Relaxed structures from a DFT study of PCl3 adsorbed on bare Ru(0001)

They can include metastable forms and reference structures, such as a clean host or a free molecule. Learned potentials proposed many of the starting structures, and made any amorphous part.

A slab (Cl3PRu64), relaxed in r2SCAN+rVV10 with the first 32 atoms held:
68
Lattice="10.788 0 0 -5.394 9.3427 0 0 0 27" pbc="T T F"
Ru 0 1.557 5
Ru 2.697 1.557 5
Ru 5.394 1.557 5
Ru 8.091 1.557 5
Ru -1.349 3.893 5
Ru 1.349 3.893 5
Ru 4.045 3.893 5
Ru 6.743 3.893 5
Ru -2.697 6.229 5
Ru 0 6.229 5
Ru 2.697 6.229 5
Ru 5.394 6.229 5
Ru -4.045 8.564 5
Ru -1.349 8.564 5
Ru 1.349 8.564 5
Ru 4.045 8.564 5
Ru 1.349 0.779 7.126
Ru 4.045 0.779 7.126
Ru 6.743 0.779 7.126
Ru 9.44 0.779 7.126
Ru 0 3.114 7.126
Ru 2.697 3.114 7.126
Ru 5.394 3.114 7.126
Ru 8.091 3.114 7.126
Ru -1.349 5.45 7.126
Ru 1.349 5.45 7.126
Ru 4.045 5.45 7.126
Ru 6.743 5.45 7.126
Ru -2.697 7.786 7.126
Ru 0 7.786 7.126
Ru 2.697 7.786 7.126
Ru 5.394 7.786 7.126
Ru 2.706 1.561 9.242
Ru 5.401 1.561 9.243
Ru 6.752 3.888 9.249
Ru -2.697 6.221 9.243
Ru 0.008 6.229 9.232
Ru -4.045 8.555 9.241
Ru -1.337 8.558 9.238
Ru 1.352 8.557 9.232
Ru 0.004 1.555 9.273
Ru 8.109 1.561 9.26
Ru -1.343 3.875 9.259
Ru 1.353 3.882 9.257
Ru 4.064 3.894 9.251
Ru 2.715 6.218 9.25
Ru 5.402 6.212 9.251
Ru 4.057 8.567 9.257
Ru 1.464 0.712 11.33
Ru 4.054 0.776 11.283
Ru 6.727 0.773 11.3
Ru 2.766 3.111 11.291
Ru 5.396 3.115 11.29
Ru 8.039 3.144 11.303
Ru 4.07 5.436 11.287
Ru 6.743 5.448 11.29
Ru -1.351 5.467 11.3
Ru 1.357 5.453 11.288
Ru 5.431 7.728 11.291
Ru -2.691 7.781 11.283
Ru -0.03 7.803 11.274
Ru 2.699 7.776 11.288
Ru 9.374 0.727 11.446
Ru 0.011 3.199 11.445
P 0.153 1.47 12.911
Cl 0.016 4.881 13.257
Cl 2.524 9.225 13.257
Cl -0.05 1.587 14.945

A slab (Cl3PRu64), relaxed in r2SCAN+rVV10 with the first 32 atoms held:
68
Lattice="10.788 0 0 -5.394 9.3427 0 0 0 27" pbc="T T F"
Ru 0 1.557 5
Ru 2.697 1.557 5
Ru 5.394 1.557 5
Ru 8.091 1.557 5
Ru -1.349 3.893 5
Ru 1.349 3.893 5
Ru 4.045 3.893 5
Ru 6.743 3.893 5
Ru -2.697 6.229 5
Ru 0 6.229 5
Ru 2.697 6.229 5
Ru 5.394 6.229 5
Ru -4.045 8.564 5
Ru -1.349 8.564 5
Ru 1.349 8.564 5
Ru 4.045 8.564 5
Ru 1.349 0.779 7.126
Ru 4.045 0.779 7.126
Ru 6.743 0.779 7.126
Ru 9.44 0.779 7.126
Ru 0 3.114 7.126
Ru 2.697 3.114 7.126
Ru 5.394 3.114 7.126
Ru 8.091 3.114 7.126
Ru -1.349 5.45 7.126
Ru 1.349 5.45 7.126
Ru 4.045 5.45 7.126
Ru 6.743 5.45 7.126
Ru -2.697 7.786 7.126
Ru 0 7.786 7.126
Ru 2.697 7.786 7.126
Ru 5.394 7.786 7.126
Ru 0.002 1.552 9.237
Ru 2.711 1.553 9.244
Ru 1.356 3.892 9.244
Ru 4.049 3.895 9.248
Ru -2.689 6.22 9.23
Ru 0.01 6.231 9.238
Ru 5.391 6.22 9.249
Ru -4.031 8.569 9.242
Ru -1.337 8.568 9.249
Ru 5.399 1.552 9.25
Ru 8.103 1.562 9.264
Ru -1.343 3.89 9.256
Ru 6.762 3.885 9.265
Ru 2.717 6.231 9.259
Ru 1.358 8.553 9.252
Ru 4.044 8.555 9.25
Ru 9.469 0.737 11.303
Ru 1.33 0.818 11.323
Ru 4.032 0.767 11.282
Ru 6.729 0.772 11.303
Ru 0.107 3.094 11.333
Ru 2.694 3.122 11.283
Ru 5.387 3.095 11.304
Ru 4.011 5.427 11.288
Ru 1.379 5.467 11.292
Ru 6.729 5.479 11.284
Ru -1.318 5.575 11.324
Ru -2.683 7.761 11.313
Ru 0.004 7.779 11.291
Ru 2.678 7.764 11.287
Ru 5.395 7.755 11.286
Ru 8.044 3.085 11.412
P -1.171 4.038 12.942
Cl 6.804 6.889 13.25
Cl -0.049 0.596 13.346
Cl 6.615 2.263 13.255

A slab (Cl3PRu64), relaxed in rev-vdW-DF2 with the first 32 atoms held:
68
Lattice="10.8452 0 0 -5.4226 9.3922 0 0 0 27.1431" pbc="T T F"
Ru 0 1.565 5.026
Ru 2.711 1.565 5.026
Ru 5.423 1.565 5.026
Ru 8.134 1.565 5.026
Ru -1.356 3.914 5.026
Ru 1.356 3.914 5.026
Ru 4.066 3.914 5.026
Ru 6.779 3.914 5.026
Ru -2.711 6.262 5.026
Ru 0 6.262 5.026
Ru 2.711 6.262 5.026
Ru 5.423 6.262 5.026
Ru -4.066 8.609 5.026
Ru -1.356 8.609 5.026
Ru 1.356 8.609 5.026
Ru 4.066 8.609 5.026
Ru 1.356 0.783 7.164
Ru 4.066 0.783 7.164
Ru 6.779 0.783 7.164
Ru 9.49 0.783 7.164
Ru 0 3.131 7.164
Ru 2.711 3.131 7.164
Ru 5.423 3.131 7.164
Ru 8.134 3.131 7.164
Ru -1.356 5.479 7.164
Ru 1.356 5.479 7.164
Ru 4.066 5.479 7.164
Ru 6.779 5.479 7.164
Ru -2.711 7.827 7.164
Ru 0 7.827 7.164
Ru 2.711 7.827 7.164
Ru 5.423 7.827 7.164
Ru 0.007 1.558 9.295
Ru 2.724 1.565 9.294
Ru 5.428 1.561 9.301
Ru 8.143 1.562 9.303
Ru -1.345 3.912 9.299
Ru 1.364 3.91 9.288
Ru 4.07 3.912 9.305
Ru 6.787 3.911 9.301
Ru -2.709 6.261 9.294
Ru 0.007 6.259 9.288
Ru 2.724 6.261 9.289
Ru 5.43 6.256 9.28
Ru -4.061 8.607 9.295
Ru -1.344 8.612 9.295
Ru 1.361 8.601 9.306
Ru 4.073 8.608 9.282
Ru -0.006 3.149 11.348
Ru 8.139 3.129 11.349
Ru 2.725 3.151 11.348
Ru 6.774 5.438 11.35
Ru -1.343 5.459 11.347
Ru 0.025 7.827 11.347
Ru 1.353 0.833 11.386
Ru 4.105 0.804 11.352
Ru 6.777 0.777 11.358
Ru 9.459 0.792 11.351
Ru 5.421 3.126 11.36
Ru 1.356 5.477 11.358
Ru 4.063 5.463 11.357
Ru -2.67 7.791 11.381
Ru 2.7 7.827 11.356
Ru 5.395 7.809 11.459
P 5.94 8.121 13.52
Cl 1.124 0.913 13.84
Cl -2.697 7.5 13.823
Cl 5.119 7.652 15.369

A slab (Cl3PRu64), relaxed in vdW-DF2 with the first 32 atoms held:
68
Lattice="11.1785 0 0 -5.5893 9.6809 0 0 0 27.9774" pbc="T T F"
Ru 0 1.613 5.181
Ru 2.795 1.613 5.181
Ru 5.589 1.613 5.181
Ru 8.384 1.613 5.181
Ru -1.398 4.034 5.181
Ru 1.398 4.034 5.181
Ru 4.191 4.034 5.181
Ru 6.987 4.034 5.181
Ru -2.795 6.455 5.181
Ru 0 6.455 5.181
Ru 2.795 6.455 5.181
Ru 5.589 6.455 5.181
Ru -4.191 8.874 5.181
Ru -1.398 8.874 5.181
Ru 1.398 8.874 5.181
Ru 4.191 8.874 5.181
Ru 1.398 0.807 7.384
Ru 4.191 0.807 7.384
Ru 6.987 0.807 7.384
Ru 9.782 0.807 7.384
Ru 0 3.227 7.384
Ru 2.795 3.227 7.384
Ru 5.589 3.227 7.384
Ru 8.384 3.227 7.384
Ru -1.398 5.647 7.384
Ru 1.398 5.647 7.384
Ru 4.191 5.647 7.384
Ru 6.987 5.647 7.384
Ru -2.795 8.068 7.384
Ru 0 8.068 7.384
Ru 2.795 8.068 7.384
Ru 5.589 8.068 7.384
Ru 0.001 1.606 9.58
Ru 2.813 1.602 9.586
Ru 5.584 1.616 9.581
Ru 8.387 1.616 9.571
Ru -1.396 4.03 9.601
Ru 1.393 4.04 9.578
Ru 4.205 4.026 9.589
Ru 6.995 4.028 9.58
Ru -2.794 6.446 9.588
Ru 0.006 6.446 9.581
Ru 2.803 6.455 9.575
Ru 5.593 6.456 9.593
Ru -4.202 8.868 9.605
Ru -1.387 8.878 9.579
Ru 1.412 8.877 9.579
Ru 4.2 8.864 9.574
Ru 1.42 0.824 11.693
Ru 4.241 0.817 11.687
Ru 6.956 0.845 11.689
Ru 9.757 0.933 11.749
Ru -0.005 3.195 11.721
Ru 2.812 3.189 11.679
Ru 5.631 3.22 11.693
Ru 8.376 3.202 11.706
Ru 4.193 5.613 11.719
Ru 6.96 5.634 11.702
Ru -1.407 5.652 11.707
Ru 1.45 5.671 11.716
Ru -2.798 8.047 11.716
Ru 0.024 8.076 11.708
Ru 2.715 8.053 11.747
Ru 5.692 8.001 11.778
P 4.192 8.933 13.346
Cl -1.387 7.254 13.745
Cl 1.323 2.283 13.768
Cl 2.823 5.466 13.852

A slab (Cl3PRu64), relaxed in rev-vdW-DF2 with the first 32 atoms held:
68
Lattice="10.8452 0 0 -5.4226 9.3922 0 0 0 27.1431" pbc="T T F"
Ru 0 1.565 5.026
Ru 2.711 1.565 5.026
Ru 5.423 1.565 5.026
Ru 8.134 1.565 5.026
Ru -1.356 3.914 5.026
Ru 1.356 3.914 5.026
Ru 4.066 3.914 5.026
Ru 6.779 3.914 5.026
Ru -2.711 6.262 5.026
Ru 0 6.262 5.026
Ru 2.711 6.262 5.026
Ru 5.423 6.262 5.026
Ru -4.066 8.609 5.026
Ru -1.356 8.609 5.026
Ru 1.356 8.609 5.026
Ru 4.066 8.609 5.026
Ru 1.356 0.783 7.164
Ru 4.066 0.783 7.164
Ru 6.779 0.783 7.164
Ru 9.49 0.783 7.164
Ru 0 3.131 7.164
Ru 2.711 3.131 7.164
Ru 5.423 3.131 7.164
Ru 8.134 3.131 7.164
Ru -1.356 5.479 7.164
Ru 1.356 5.479 7.164
Ru 4.066 5.479 7.164
Ru 6.779 5.479 7.164
Ru -2.711 7.827 7.164
Ru 0 7.827 7.164
Ru 2.711 7.827 7.164
Ru 5.423 7.827 7.164
Ru 0.002 1.561 9.292
Ru 2.72 1.558 9.296
Ru 5.435 1.566 9.295
Ru 8.141 1.561 9.292
Ru -1.355 3.902 9.309
Ru 1.37 3.922 9.294
Ru 4.073 3.911 9.307
Ru 6.785 3.903 9.295
Ru 2.711 6.245 9.294
Ru -2.712 6.257 9.295
Ru 0.015 6.253 9.29
Ru 5.434 6.258 9.295
Ru -4.064 8.608 9.318
Ru -1.352 8.613 9.296
Ru 1.366 8.616 9.309
Ru 4.071 8.611 9.292
Ru 4.117 0.805 11.348
Ru 5.416 3.135 11.349
Ru 6.783 5.425 11.348
Ru 1.353 5.481 11.342
Ru 6.686 0.747 11.413
Ru 1.346 0.801 11.366
Ru 9.545 0.751 11.398
Ru 0.035 3.139 11.355
Ru 2.712 3.112 11.36
Ru 8.119 3.228 11.414
Ru -1.366 5.484 11.367
Ru 4.085 5.487 11.36
Ru -2.69 7.816 11.356
Ru -0.011 7.833 11.367
Ru 2.723 7.793 11.354
Ru 5.4 7.827 11.365
P 8.13 1.567 13.015
Cl 1.385 2.354 13.303
Cl 4.078 7.017 13.304
Cl -1.374 7.055 13.299

A slab (Cl3PRu64), relaxed in vdW-DF2 with the first 32 atoms held:
68
Lattice="11.1785 0 0 -5.5893 9.6809 0 0 0 27.9774" pbc="T T F"
Ru 0 1.613 5.181
Ru 2.795 1.613 5.181
Ru 5.589 1.613 5.181
Ru 8.384 1.613 5.181
Ru -1.398 4.034 5.181
Ru 1.398 4.034 5.181
Ru 4.191 4.034 5.181
Ru 6.987 4.034 5.181
Ru -2.795 6.455 5.181
Ru 0 6.455 5.181
Ru 2.795 6.455 5.181
Ru 5.589 6.455 5.181
Ru -4.191 8.874 5.181
Ru -1.398 8.874 5.181
Ru 1.398 8.874 5.181
Ru 4.191 8.874 5.181
Ru 1.398 0.807 7.384
Ru 4.191 0.807 7.384
Ru 6.987 0.807 7.384
Ru 9.782 0.807 7.384
Ru 0 3.227 7.384
Ru 2.795 3.227 7.384
Ru 5.589 3.227 7.384
Ru 8.384 3.227 7.384
Ru -1.398 5.647 7.384
Ru 1.398 5.647 7.384
Ru 4.191 5.647 7.384
Ru 6.987 5.647 7.384
Ru -2.795 8.068 7.384
Ru 0 8.068 7.384
Ru 2.795 8.068 7.384
Ru 5.589 8.068 7.384
Ru 0 1.609 9.58
Ru 2.803 1.606 9.58
Ru 5.605 1.613 9.58
Ru 8.392 1.609 9.572
Ru -1.396 4.022 9.605
Ru 1.413 4.043 9.578
Ru 4.195 4.033 9.597
Ru 6.995 4.021 9.58
Ru -2.796 6.45 9.582
Ru 0.013 6.446 9.574
Ru 2.795 6.435 9.578
Ru 5.6 6.451 9.579
Ru -4.191 8.873 9.617
Ru -1.394 8.878 9.583
Ru 1.408 8.88 9.605
Ru 4.196 8.877 9.58
Ru 1.383 0.824 11.713
Ru 4.249 0.832 11.69
Ru 0.04 3.243 11.696
Ru 2.801 3.208 11.704
Ru 5.576 3.235 11.691
Ru -1.41 5.646 11.714
Ru 6.992 5.586 11.69
Ru 1.391 5.651 11.679
Ru 4.213 5.652 11.704
Ru 2.802 8.026 11.695
Ru -2.775 8.057 11.703
Ru -0.007 8.079 11.714
Ru 5.566 8.072 11.712
Ru 6.876 0.763 11.774
Ru 9.852 0.766 11.752
Ru 8.367 3.345 11.775
P 8.38 1.615 13.361
Cl 1.45 2.432 13.763
Cl 4.21 7.21 13.764
Cl -1.422 7.275 13.76
